Relaxed structures: Cd on AlGaAs2(110)

The contact is strained to fit the semiconductor's face, in one or more orientations, and the learned potential PET-MAD chose the terminations. DFT then relaxed each cell, with the semiconductor's middle held.

A periodic cell with two interfaces (Al21As45Cd44Ga19), relaxed in r2SCAN:
129
Lattice="0 5.6667 0 -12.0441 0 0 3.7266 -2.7908 43.7165" pbc="T T T"
Al -10.037 2.833 0
Al -6.022 2.833 0
Al -2.007 2.833 0
As -8.029 4.245 0
As -4.015 4.245 0
As 0 4.245 0
Ga -8.029 0 2.007
Ga -4.015 0 2.007
Ga 0 0 2.007
As -10.037 1.422 2.007
As -6.022 1.422 2.007
As -2.007 1.422 2.007
Al -10.037 2.833 4.015
Al -6.022 2.833 4.015
Al -2.007 2.833 4.015
As -8.029 4.245 4.015
As -4.015 4.245 4.015
As 0 4.245 4.015
Ga -8.029 0 6.022
Ga -4.015 0 6.022
Ga 0 0 6.022
As -10.037 1.422 6.022
As -6.022 1.422 6.022
As -2.007 1.422 6.022
Al -10.036 2.835 8.027
Al -6.018 2.839 8.027
Al -2.004 2.834 8.03
As -8.027 4.244 8.017
As -4.011 4.245 8.019
As 0.002 4.244 8.012
Ga -8.025 0.022 9.997
Ga -4.01 0.017 10.005
Ga 0.001 -0.004 10.012
As -10.033 1.413 10.029
As -6.017 1.421 10.032
As -2.005 1.414 10.037
As 0.005 4.173 11.95
Al -2.032 2.843 12.034
Al -9.996 2.856 12.013
Al -6.02 2.892 11.992
As -8.015 4.267 11.975
As -4.018 4.253 11.981
Cd 0.018 0.085 13.96
As -9.963 1.677 14.149
Cd -7.947 -0.038 14.179
Cd -4.093 -0.031 14.168
As -2.059 1.652 14.172
As -6.02 1.862 14.231
Cd -7.819 2.982 15.836
Cd -4.322 2.999 15.913
Cd 1.333 3.326 16.04
Cd -1.465 3.282 16.132
Cd -6.058 -0.263 16.807
Cd -0.033 0.096 16.938
Cd -9.001 -0.128 16.996
Cd -3.124 -0.078 17.006
Cd -9.034 2.515 18.605
Cd -6.049 2.536 18.579
Cd -3.075 2.533 18.696
Cd -0.034 2.52 18.714
Cd -1.555 -0.321 19.584
Cd 1.508 -0.285 19.602
Cd -7.516 -0.265 19.668
Cd -4.573 -0.284 19.706
Cd -7.495 2.542 21.344
Cd 1.512 2.547 21.318
Cd -1.558 2.524 21.409
Cd -4.51 2.53 21.453
Cd -9.092 -0.298 22.342
Cd -0.054 -0.281 22.27
Cd -6.048 -0.325 22.425
Cd -3.02 -0.263 22.407
Cd -9.049 2.549 24.014
Cd -6.007 2.511 24.11
Cd 0.017 2.652 24.078
Cd -2.964 2.375 24.311
Cd 1.352 -0.136 24.983
Cd -4.554 -0.405 25.117
Cd -7.686 -0.332 25.123
Cd -1.619 -0.706 25.23
Cd -7.587 2.691 26.689
Cd -0.538 1.422 26.872
Cd -4.54 2.833 26.928
Cd 1.527 3.373 26.984
Cd -6.106 0.328 27.606
Cd -9.383 0.661 27.716
Cd -3.094 0.533 27.794
Cd -0.28 2.857 29.41
As 1.683 -0.975 29.504
As -2.331 -1.2 29.587
As -6.268 -1.261 29.653
Cd -8.424 2.962 29.706
Ga -4.263 3.13 29.933
Al -6.307 0.066 31.71
Al -2.26 0.075 31.676
Al 1.689 0.073 31.716
As -8.326 1.401 31.747
As -4.29 1.474 31.705
As -0.281 1.49 31.657
As -6.304 -1.37 33.696
As -2.292 -1.351 33.678
As 1.712 -1.393 33.676
Ga -8.313 2.874 33.696
Ga -4.293 2.906 33.716
Ga -0.3 2.875 33.671
Al -6.313 0.05 35.695
Al -2.287 0.048 35.693
Al 1.716 0.039 35.679
As -8.32 1.454 35.699
As -4.299 1.452 35.693
As -0.287 1.459 35.685
As -6.31 -1.369 37.694
As -2.295 -1.369 37.694
As 1.719 -1.369 37.694
Ga -8.317 2.876 37.694
Ga -4.303 2.876 37.694
Ga -0.288 2.876 37.694
Al -6.31 0.043 39.702
Al -2.295 0.043 39.702
Al 1.719 0.043 39.702
As -8.317 1.454 39.702
As -4.303 1.454 39.702
As -0.288 1.454 39.702
As -6.31 -1.369 41.709
As -2.295 -1.369 41.709
As 1.719 -1.369 41.709
Ga -8.317 2.876 41.709
Ga -4.303 2.876 41.709
Ga -0.288 2.876 41.709

A periodic cell with two interfaces (Al21As45Cd39Ga21), relaxed in r2SCAN:
126
Lattice="0 5.6667 0 -12.0441 0 0 0.7059 -1.4398 42.7325" pbc="T T T"
Al -10.037 2.833 0
Al -6.022 2.833 0
Al -2.007 2.833 0
As -8.029 4.245 0
As -4.015 4.245 0
As 0 4.245 0
Ga -8.029 0 2.007
Ga -4.015 0 2.007
Ga 0 0 2.007
As -10.037 1.422 2.007
As -6.022 1.422 2.007
As -2.007 1.422 2.007
Al -10.037 2.833 4.015
Al -6.022 2.833 4.015
Al -2.007 2.833 4.015
As -8.029 4.245 4.015
As -4.015 4.245 4.015
As 0 4.245 4.015
Ga -8.029 0 6.022
Ga -4.015 0 6.022
Ga 0 0 6.022
As -10.037 1.422 6.022
As -6.022 1.422 6.022
As -2.007 1.422 6.022
Al -10.038 2.831 8.033
Al -6.016 2.843 8.014
Al -2.007 2.825 8.042
As -8.031 4.244 8.02
As -4.01 4.244 8.019
As 0.001 4.239 8.014
Ga -8.024 0.031 9.992
Ga -4.017 -0.01 10.021
Ga 0.007 -0.007 10.008
As -6.014 1.423 10.004
As -2.008 1.389 10.049
As -10.034 1.425 10.054
Al -5.989 2.844 11.993
Al -2.054 2.828 12.034
Al -10.013 2.88 12.041
As -0.026 4.178 11.956
As -8.003 4.274 11.988
As -4.012 4.256 12.015
Ga -7.98 0.133 13.897
Cd -0.046 0.124 13.98
As -9.948 1.577 14.139
As -6.053 1.57 14.072
Cd -4.029 -0.086 14.299
As -2.104 1.863 14.34
Cd -0.157 3.32 15.474
Cd -6.589 3.611 15.614
Cd -3.688 3.353 16.08
Cd -1.817 -0.081 16.403
Cd -8.598 -0.377 16.533
Cd -9.584 2.464 16.646
Cd -11.359 4.687 17.959
Cd -0.205 1.832 18.16
Cd -5.661 5.03 18.159
Cd -5.665 2.165 18.26
Cd -3.029 0.952 18.863
Cd -2.629 3.782 18.921
Cd -8.914 0.845 19.058
Cd -8.261 3.646 19.095
Cd -11.492 0.512 20.74
Cd 0.013 3.367 20.677
Cd -5.531 0.634 21.067
Cd -5.773 3.478 21.065
Cd -8.705 -0.63 21.745
Cd -2.555 -0.56 21.669
Cd -8.791 2.209 21.696
Cd -2.76 2.273 21.722
Cd 0.104 1.838 23.375
Cd -11.587 4.665 23.428
Cd -6.043 2.009 23.702
Cd -5.409 4.795 23.757
Cd -8.857 0.755 24.43
Cd -2.835 0.84 24.361
Cd -8.878 3.616 24.464
Cd -2.542 3.698 24.584
Cd -11.516 2.998 26.006
Cd -0.363 0.16 26.09
Cd -5.286 0.8 26.206
Cd -6.351 3.52 26.277
Cd -8.786 2.213 27.087
Cd -2.642 2.175 27.066
Cd -11.341 4.27 28.549
As -9.215 0.146 28.622
As -1.492 0.196 28.599
As -5.257 -0.085 28.671
Ga -3.257 4.159 28.659
Ga -7.341 4.273 28.742
Al -9.314 1.381 30.715
Al -5.279 1.433 30.668
Al -1.28 1.428 30.714
As -11.312 2.787 30.699
As -7.313 2.813 30.716
As -3.283 2.841 30.75
As -9.322 -0.032 32.712
As -5.308 0.008 32.68
As -1.285 -0.026 32.692
Ga -11.328 4.211 32.685
Ga -7.304 4.247 32.713
Ga -3.306 4.259 32.736
Al -9.327 1.395 34.705
Al -5.31 1.403 34.705
Al -1.289 1.393 34.699
As -11.331 2.809 34.706
As -7.316 2.809 34.706
As -3.301 2.807 34.713
As -9.331 -0.018 36.71
As -5.316 -0.018 36.71
As -1.301 -0.018 36.71
Ga -11.338 4.227 36.71
Ga -7.323 4.227 36.71
Ga -3.309 4.227 36.71
Al -9.331 1.394 38.718
Al -5.316 1.394 38.718
Al -1.301 1.394 38.718
As -11.338 2.805 38.718
As -7.323 2.805 38.718
As -3.309 2.805 38.718
As -9.331 -0.018 40.725
As -5.316 -0.018 40.725
As -1.301 -0.018 40.725
Ga -11.338 4.227 40.725
Ga -7.323 4.227 40.725
Ga -3.309 4.227 40.725

A periodic cell with two interfaces (Al28As61Cd55Ga31), relaxed in r2SCAN:
175
Lattice="0 5.6667 0 -16.0587 0 0 -7.122 1.1768 44.7607" pbc="T T T"
Al -14.051 2.833 0
Al -10.037 2.833 0
Al -6.022 2.833 0
Al -2.007 2.833 0
As -12.044 4.245 0
As -8.029 4.245 0
As -4.015 4.245 0
As 0 4.245 0
As -14.051 1.422 2.007
As -10.037 1.422 2.007
As -6.022 1.422 2.007
As -2.007 1.422 2.007
Ga -16.059 5.667 2.007
Ga -12.044 5.667 2.007
Ga -8.029 5.667 2.007
Ga -4.015 5.667 2.007
Al -14.051 2.833 4.015
Al -10.037 2.833 4.015
Al -6.022 2.833 4.015
Al -2.007 2.833 4.015
As -16.059 4.245 4.015
As -12.044 4.245 4.015
As -8.029 4.245 4.015
As -4.015 4.245 4.015
As -14.051 1.422 6.022
As -10.037 1.422 6.022
As -6.022 1.422 6.022
As -2.007 1.422 6.022
Ga -16.059 5.667 6.022
Ga -12.044 5.667 6.022
Ga -8.029 5.667 6.022
Ga -4.015 5.667 6.022
Al -14.055 2.832 8.028
Al -10.053 2.837 8.021
Al -6.02 2.841 8.018
Al -1.996 2.836 8.028
As -8.034 4.237 7.996
As -4.008 4.241 8.019
As -16.057 4.255 8.037
As -12.054 4.25 8.03
As -14.049 1.426 10.037
As -10.052 1.415 10.015
As -6.018 1.423 10.019
As -2.008 1.437 10.047
Ga -12.049 5.653 10.049
Ga -8.041 5.685 9.961
Ga -4.011 5.687 9.994
Ga -16.056 5.678 10.05
As -8.048 4.244 11.915
Al -14.06 2.843 12.044
Al -10.023 2.8 12.038
Al -6.066 2.844 12.019
As -4.029 4.248 12.021
Al -1.98 2.862 12.056
As -12.031 4.226 12.058
As -16.059 4.281 12.07
Ga -3.986 0.41 13.602
As -14.065 1.408 14.008
As -9.963 1.369 14.04
Ga -8.007 5.545 13.986
Ga -12.029 5.707 14.025
As -6.097 1.484 14.1
As -18.043 1.576 14.156
Ga -16.061 5.621 14.163
Cd -7.216 3.636 15.568
As -12.001 4.455 16.145
Cd -14.075 2.863 16.18
Cd -10.034 2.725 16.298
Cd -2.698 3.152 16.403
Cd -16.31 4.645 16.632
Cd -5.261 1.917 17.047
Cd -18.79 5.963 17.382
Cd -5.359 4.764 17.613
Cd -16.323 1.789 17.674
Cd -13.807 5.878 17.717
Cd -7.991 1.128 17.778
Cd -10.747 5.974 17.995
Cd -8.289 4.01 18.304
Cd -15.1 3.769 19.546
Cd -12.427 2.178 19.762
Cd -4.278 0.946 20.187
Cd -17.643 5.19 20.444
Cd -17.632 2.373 20.475
Cd -4.275 3.765 20.521
Cd -6.994 2.362 20.627
Cd -12.566 4.949 20.567
Cd -15.034 0.913 20.814
Cd -9.825 0.876 20.836
Cd -7.006 5.22 20.848
Cd -9.896 3.699 20.875
Cd -13.055 0.916 23.077
Cd -18.288 3.776 23.421
Cd -4.888 5.182 23.414
Cd -18.314 0.94 23.465
Cd -10.368 2.324 23.538
Cd -15.685 2.371 23.509
Cd -13.009 3.723 23.615
Cd -7.609 3.771 23.574
Cd -7.608 0.949 23.698
Cd -4.922 2.35 23.689
Cd -10.375 5.181 23.843
Cd -15.628 5.222 24.034
Cd -13.418 5.214 26.267
Cd -8.413 5.249 26.257
Cd -16.166 3.535 26.432
Cd -10.919 3.623 26.419
Cd -18.783 5.161 26.35
Cd -5.597 3.715 26.486
Cd -18.853 2.304 26.556
Cd -5.556 0.896 26.683
Cd -13.463 2.308 27.009
Cd -8.26 2.362 27.148
Cd -16.058 0.789 27.346
Cd -10.874 0.886 27.552
Cd -7.607 4.725 29.05
Cd -14.695 4.345 29.081
Cd -20.628 4.916 29.104
Cd -17.745 4.951 29.208
Cd -11.168 4.383 29.408
Cd -15.228 1.138 30.51
Ga -11.038 1.197 30.591
As -17.316 2.731 30.607
As -13.023 2.738 30.567
As -9.076 2.743 30.572
As -5.164 2.676 30.62
Ga -19.254 1.209 30.736
Ga -7.118 1.156 30.656
Al -21.188 3.993 32.722
Al -17.188 3.978 32.726
Al -13.127 4.013 32.697
Al -9.109 4.029 32.703
As -15.159 5.363 32.724
As -11.122 5.47 32.696
As -7.113 5.465 32.748
As -19.184 5.437 32.762
Ga -15.149 1.153 34.699
Ga -11.126 1.195 34.731
As -21.176 2.607 34.745
As -17.161 2.574 34.733
As -13.139 2.589 34.701
As -9.126 2.616 34.717
Ga -19.176 1.182 34.758
Ga -7.12 1.197 34.753
Al -21.175 4.021 36.742
Al -17.149 4.006 36.728
Al -13.147 4.004 36.718
Al -9.131 4.018 36.733
As -19.163 5.416 36.746
As -15.147 5.425 36.729
As -11.139 5.423 36.727
As -7.125 5.428 36.742
Ga -19.166 1.177 38.739
Ga -15.151 1.177 38.739
Ga -11.137 1.177 38.739
Ga -7.122 1.177 38.739
As -21.173 2.599 38.739
As -17.159 2.599 38.739
As -13.144 2.599 38.739
As -9.129 2.599 38.739
Al -21.173 4.01 40.746
Al -17.159 4.01 40.746
Al -13.144 4.01 40.746
Al -9.129 4.01 40.746
As -19.166 5.421 40.746
As -15.151 5.421 40.746
As -11.137 5.421 40.746
As -7.122 5.421 40.746
Ga -19.166 1.177 42.753
Ga -15.151 1.177 42.753
Ga -11.137 1.177 42.753
Ga -7.122 1.177 42.753
As -21.173 2.599 42.753
As -17.159 2.599 42.753
As -13.144 2.599 42.753
As -9.129 2.599 42.753

A periodic cell with two interfaces (Al35As76Cd99Ga40), relaxed in r2SCAN:
250
Lattice="0 5.6667 0 -20.0734 0 0 2.8223 1.3468 51.1137" pbc="T T T"
Al -18.066 2.833 0
Al -14.051 2.833 0
Al -10.037 2.833 0
Al -6.022 2.833 0
Al -2.007 2.833 0
As -16.059 4.245 0
As -12.044 4.245 0
As -8.029 4.245 0
As -4.015 4.245 0
As 0 4.245 0
As -18.066 1.422 2.007
As -14.051 1.422 2.007
As -10.037 1.422 2.007
As -6.022 1.422 2.007
As -2.007 1.422 2.007
Ga -16.059 5.667 2.007
Ga -12.044 5.667 2.007
Ga -8.029 5.667 2.007
Ga -4.015 5.667 2.007
Ga 0 5.667 2.007
Al -18.066 2.833 4.015
Al -14.051 2.833 4.015
Al -10.037 2.833 4.015
Al -6.022 2.833 4.015
Al -2.007 2.833 4.015
As -16.059 4.245 4.015
As -12.044 4.245 4.015
As -8.029 4.245 4.015
As -4.015 4.245 4.015
As 0 4.245 4.015
As -18.066 1.422 6.022
As -14.051 1.422 6.022
As -10.037 1.422 6.022
As -6.022 1.422 6.022
As -2.007 1.422 6.022
Ga -16.059 5.667 6.022
Ga -12.044 5.667 6.022
Ga -8.029 5.667 6.022
Ga -4.015 5.667 6.022
Ga 0 5.667 6.022
Al -18.094 2.836 8.016
Al -14.052 2.848 8.004
Al -10.027 2.838 8.022
Al -6.028 2.832 8.032
Al -2.029 2.829 8.021
As -16.071 4.23 7.978
As -12.039 4.245 8.016
As -0.022 4.24 8.015
As -8.032 4.255 8.038
As -4.029 4.25 8.037
Ga -16.083 5.694 9.918
As -18.095 1.408 10.005
As -14.061 1.428 9.994
As -10.043 1.44 10.039
As -6.038 1.425 10.043
As -2.025 1.403 10.01
Ga -0.021 5.646 10.021
Ga -12.05 5.702 9.98
Ga -8.033 5.675 10.051
Ga -4.038 5.658 10.064
As -16.103 4.256 11.862
Al -18.066 2.803 12.019
Al -2.045 2.817 12.009
Al -14.121 2.86 11.978
Al -10.033 2.883 12.031
As -0.006 4.195 12.008
As -12.083 4.255 11.995
Al -6.055 2.818 12.065
As -4.052 4.222 12.063
As -8.044 4.286 12.083
Ga -12.055 0.401 13.586
As -2.045 1.309 13.911
Ga -16.088 5.592 13.899
Ga 0.032 5.691 13.94
As -14.167 1.496 14.038
As -18.018 1.416 14.055
As -6.04 1.429 14.073
As -10.065 1.595 14.125
Ga -4.066 5.571 14.142
Ga -8.061 5.681 14.142
Cd -15.447 3.623 15.425
Cd -1.854 2.679 16.071
As 0.04 4.426 16.051
Cd -6.166 2.813 16.319
Cd -10.814 3.219 16.313
Cd -18.233 2.499 16.505
Cd -8.362 4.67 16.614
Cd -3.913 4.685 16.694
Cd -13.376 1.973 16.89
Cd -10.89 6.03 17.113
Cd -13.425 4.791 17.548
Cd -15.932 0.92 17.677
Cd -1.397 5.938 17.801
Cd -3.87 1.803 17.91
Cd -8.62 1.925 17.918
Cd -18.535 5.552 18.02
Cd -6.244 5.923 18.03
Cd -16.118 3.764 18.233
Cd 0.227 2.21 19.385
Cd -2.525 3.797 19.622
Cd -7.373 3.801 19.912
Cd -12.503 1.062 19.998
Cd -9.898 5.318 20.005
Cd -12.447 3.885 20.572
Cd -4.874 5.301 20.648
Cd -17.608 3.654 20.739
Cd -0.078 4.889 20.685
Cd -15.03 5.224 20.66
Cd -2.278 1.071 20.84
Cd -9.971 2.467 20.886
Cd -4.875 2.479 20.959
Cd -7.439 1.001 21.083
Cd -14.995 2.357 21.092
Cd -17.715 0.873 21.187
Cd -1.065 2.957 22.994
Cd -8.657 4.404 23.045
Cd -11.263 5.936 23.25
Cd -13.704 4.384 23.373
Cd -3.705 4.393 23.373
Cd -18.628 4.469 23.544
Cd -1.106 5.82 23.526
Cd -16.121 5.998 23.68
Cd -6.239 2.889 23.755
Cd -11.177 3.105 23.992
Cd -3.604 1.568 24.06
Cd -8.771 1.504 24.163
Cd -6.2 5.714 24.281
Cd 1.343 1.677 24.41
Cd -16.148 3.128 24.363
Cd -13.615 1.547 24.552
Cd 0.099 5.093 26.338
Cd -2.508 3.549 26.359
Cd -10.043 4.967 26.449
Cd -15.034 5.011 26.734
Cd -5.009 1.993 26.839
Cd -12.496 3.446 26.801
Cd -7.506 3.44 26.758
Cd -17.538 3.534 27.029
Cd -2.425 6.339 27.091
Cd 0.003 2.258 27.228
Cd -7.546 6.232 27.447
Cd -15.014 2.127 27.502
Cd -10.012 2.085 27.459
Cd -4.951 4.798 27.577
Cd -12.487 6.214 27.765
Cd -17.584 6.309 27.841
Cd -3.906 0.906 29.848
Cd -1.356 2.344 29.811
Cd -13.886 3.743 29.918
Cd 1.201 3.825 29.85
Cd -8.93 3.622 29.968
Cd -16.409 2.237 30.209
Cd -11.392 2.164 30.242
Cd -6.423 5.057 30.28
Cd -1.353 5.187 30.357
Cd -3.847 3.707 30.486
Cd -8.919 6.429 30.628
Cd -13.885 0.845 30.672
Cd 1.133 0.961 30.883
Cd -6.398 2.212 30.861
Cd -16.394 5.017 31.151
Cd -11.404 4.941 31.319
Cd -0.024 4.263 32.896
Cd -2.719 5.609 33.003
Cd -5.396 3.975 33.114
Cd -17.623 2.849 33.214
Cd -12.837 2.847 33.159
Cd -15.268 1.171 33.37
Cd -10.338 1.246 33.496
Cd -7.852 5.486 33.603
Cd -2.724 2.766 33.672
Cd -0.135 1.452 33.776
Cd -5.277 1.164 34.084
Cd -7.813 2.692 34.274
Cd -15.231 3.993 34.531
Cd -10.409 4.03 34.496
Cd -12.838 5.686 34.544
Cd -17.712 5.624 34.605
Cd -3.951 4.903 35.734
Cd -0.47 4.893 35.771
Ga -17.29 1.337 36.9
Ga -13.206 1.328 36.89
As -15.247 2.769 36.911
As -11.183 2.865 36.922
As -7.126 2.742 36.969
As 0.771 2.879 37.035
Ga -5.148 1.253 37.115
As -3.202 2.788 37.137
Ga -1.161 1.393 37.167
Ga -9.196 1.667 37.545
Al -15.264 4.171 38.948
Al -7.162 4.143 39.035
Al -11.278 4.171 39.012
As -17.264 5.623 39.001
As -13.251 5.612 38.973
Al 0.818 4.185 39.105
As -9.216 5.517 39.108
Al -3.163 4.159 39.172
As -5.182 5.562 39.162
As -1.193 5.614 39.187
Ga -17.227 1.345 41.035
Ga -13.257 1.335 41.019
As -15.239 2.792 41.013
As -11.24 2.756 41.036
Ga -9.229 1.339 41.105
Ga -5.216 1.342 41.133
As -3.2 2.742 41.15
As -7.222 2.757 41.069
As 0.839 2.769 41.104
Ga -1.171 1.371 41.16
Al -15.238 4.17 43.059
Al -11.25 4.167 43.063
Al -7.224 4.174 43.082
Al -3.198 4.192 43.111
Al 0.846 4.187 43.095
As -17.23 5.606 43.069
As -13.241 5.602 43.06
As -9.235 5.579 43.094
As -5.217 5.58 43.114
As -1.177 5.578 43.119
Ga -17.251 1.347 45.092
Ga -13.236 1.347 45.092
Ga -9.222 1.347 45.092
Ga -5.207 1.347 45.092
Ga -1.192 1.347 45.092
As -15.244 2.769 45.092
As -11.229 2.769 45.092
As -7.214 2.769 45.092
As -3.2 2.769 45.092
As 0.815 2.769 45.092
Al -15.244 4.18 47.099
Al -11.229 4.18 47.099
Al -7.214 4.18 47.099
Al -3.2 4.18 47.099
Al 0.815 4.18 47.099
As -17.251 5.591 47.099
As -13.236 5.591 47.099
As -9.222 5.591 47.099
As -5.207 5.591 47.099
As -1.192 5.591 47.099
Ga -17.251 1.347 49.106
Ga -13.236 1.347 49.106
Ga -9.222 1.347 49.106
Ga -5.207 1.347 49.106
Ga -1.192 1.347 49.106
As -15.244 2.769 49.106
As -11.229 2.769 49.106
As -7.214 2.769 49.106
As -3.2 2.769 49.106
As 0.815 2.769 49.106
